Relaxed structures: P63/mmc MoSe2(0001) on Fm-3m ThO2(111)

4 cells of MoSe2(0001) on 3 of ThO2(111), with [2-1-10] along [1-21]; the film is strained by +3.4% and +3.4% in the plane and −1.7% along its normal. The learned potential PET-MAD placed the film on the substrate, for up to three pairs of terminations. DFT then relaxed up to 6 Å on each side of the interface, with the rest of the substrate held and the rest of the film rigid, and the same atoms of each slab alone.

The interface (16 Mo, 36 O, 32 Se and 18 Th atoms), relaxed in r2SCAN+rVV10:
102
Lattice="0 6.8458 0 -5.9287 -3.4229 0 0 0 57.6" pbc="T T F"
O -3.957 0.001 7.263
O -0.005 0.001 7.263
O -1.981 3.424 7.263
Th -3.955 -2.283 7.998
Th -1.979 1.14 7.998
Th -0.003 4.563 7.998
O -1.977 -1.138 8.839
O -3.954 2.284 8.839
O -0.001 2.284 8.839
O -3.952 -2.282 10.35
O -1.976 1.141 10.35
O 0 4.563 10.35
Th -1.978 -1.141 11.167
Th -3.955 2.282 11.167
Th -0.002 2.282 11.167
O -3.952 0 11.984
O 0 0 11.984
O -1.976 3.423 11.984
O -1.976 -1.141 13.598
O -3.952 2.282 13.598
O 0 2.282 13.598
Th -3.952 0 14.405
Th 0 0 14.405
Th -1.976 3.423 14.405
O -3.952 -2.282 15.211
O -1.976 1.141 15.211
O 0 4.564 15.211
O -3.952 0 16.825
O 0 0 16.825
O -1.976 3.423 16.825
Th -3.952 -2.282 17.632
Th -1.976 1.141 17.632
Th 0 4.564 17.632
O -1.976 -1.141 18.439
O -3.952 2.282 18.439
O 0 2.282 18.439
O -3.951 -2.281 20.056
O -5.928 1.142 20.057
O -1.975 1.142 20.058
Th -5.927 -1.14 20.863
Th -1.976 -1.14 20.862
Th -3.95 2.282 20.863
O -3.952 0 21.688
O -5.924 3.425 21.687
O -1.976 3.424 21.688
O -3.952 2.281 23.237
O -0.005 2.281 23.237
O -1.964 5.711 23.229
Th -3.948 0.007 24.059
Th -1.968 3.423 24.056
Th -0.004 6.843 24.05
O -3.936 -2.269 24.774
O -1.979 1.133 24.806
O -0.003 4.566 24.799
Se -4.363 0.78 27.702
Se -1.407 2.524 27.703
Se -4.389 4.2 27.725
Se -1.409 5.923 27.699
Mo -3.385 -0.931 29.328
Mo -0.431 0.793 29.33
Mo -3.384 2.499 29.329
Mo -0.415 4.219 29.325
Se -4.368 0.785 30.946
Se -1.408 2.511 30.948
Se -1.41 5.924 30.947
Se -4.38 4.208 30.952
Se -3.372 -0.91 34.154
Se -0.408 0.801 34.154
Se -3.372 2.513 34.154
Se -0.408 4.224 34.154
Mo -4.359 0.801 35.779
Mo -1.395 2.512 35.779
Mo -4.359 4.224 35.779
Mo -1.395 5.935 35.779
Se -3.373 -0.912 37.405
Se -0.408 0.8 37.405
Se -3.373 2.511 37.405
Se -0.408 4.223 37.405
Se -4.358 0.801 40.612
Se -1.394 2.512 40.612
Se -4.358 4.223 40.612
Se -1.394 5.935 40.612
Mo -3.371 -0.911 42.237
Mo -0.407 0.801 42.237
Mo -3.371 2.512 42.237
Mo -0.407 4.224 42.237
Se -4.358 0.8 43.861
Se -1.394 2.512 43.861
Se -4.358 4.223 43.861
Se -1.394 5.934 43.861
Se -3.374 -0.907 47.083
Se -0.41 0.804 47.083
Se -3.374 2.515 47.083
Se -0.41 4.227 47.083
Mo -4.36 0.804 48.697
Mo -1.396 2.516 48.697
Mo -4.36 4.227 48.697
Mo -1.396 5.939 48.697
Se -3.372 -0.908 50.318
Se -0.407 0.803 50.318
Se -3.372 2.515 50.318
Se -0.407 4.226 50.318

The strained slab of P63/mmc MoSe2(0001) alone (16 Mo and 32 Se atoms), relaxed in r2SCAN+rVV10:
48
Lattice="0 6.8458 0 -5.9287 -3.4229 0 0 0 35.84" pbc="T T F"
Se -4.387 0.797 6.611
Se -1.423 2.509 6.611
Se -4.387 4.22 6.611
Se -1.423 5.932 6.611
Mo -3.399 -0.914 8.23
Mo -0.435 0.797 8.23
Mo -3.399 2.509 8.23
Mo -0.435 4.22 8.23
Se -4.388 0.797 9.851
Se -1.423 2.509 9.851
Se -4.388 4.22 9.851
Se -1.423 5.931 9.851
Se -3.406 -0.919 13.067
Se -0.441 0.793 13.067
Se -3.406 2.504 13.067
Se -0.441 4.216 13.067
Mo -4.393 0.792 14.692
Mo -1.429 2.504 14.692
Mo -4.393 4.215 14.692
Mo -1.429 5.927 14.692
Se -3.406 -0.92 16.318
Se -0.442 0.791 16.318
Se -3.406 2.503 16.318
Se -0.442 4.214 16.318
Se -4.392 0.792 19.525
Se -1.427 2.503 19.525
Se -4.392 4.215 19.525
Se -1.427 5.926 19.525
Mo -3.405 -0.919 21.149
Mo -0.44 0.792 21.149
Mo -3.405 2.504 21.149
Mo -0.44 4.215 21.149
Se -4.392 0.792 22.774
Se -1.427 2.503 22.774
Se -4.392 4.215 22.774
Se -1.427 5.926 22.774
Se -3.408 -0.916 25.996
Se -0.444 0.795 25.996
Se -3.408 2.507 25.996
Se -0.444 4.218 25.996
Mo -4.394 0.796 27.61
Mo -1.43 2.507 27.61
Mo -4.394 4.219 27.61
Mo -1.43 5.93 27.61
Se -3.405 -0.916 29.231
Se -0.441 0.795 29.231
Se -3.405 2.506 29.231
Se -0.441 4.218 29.231
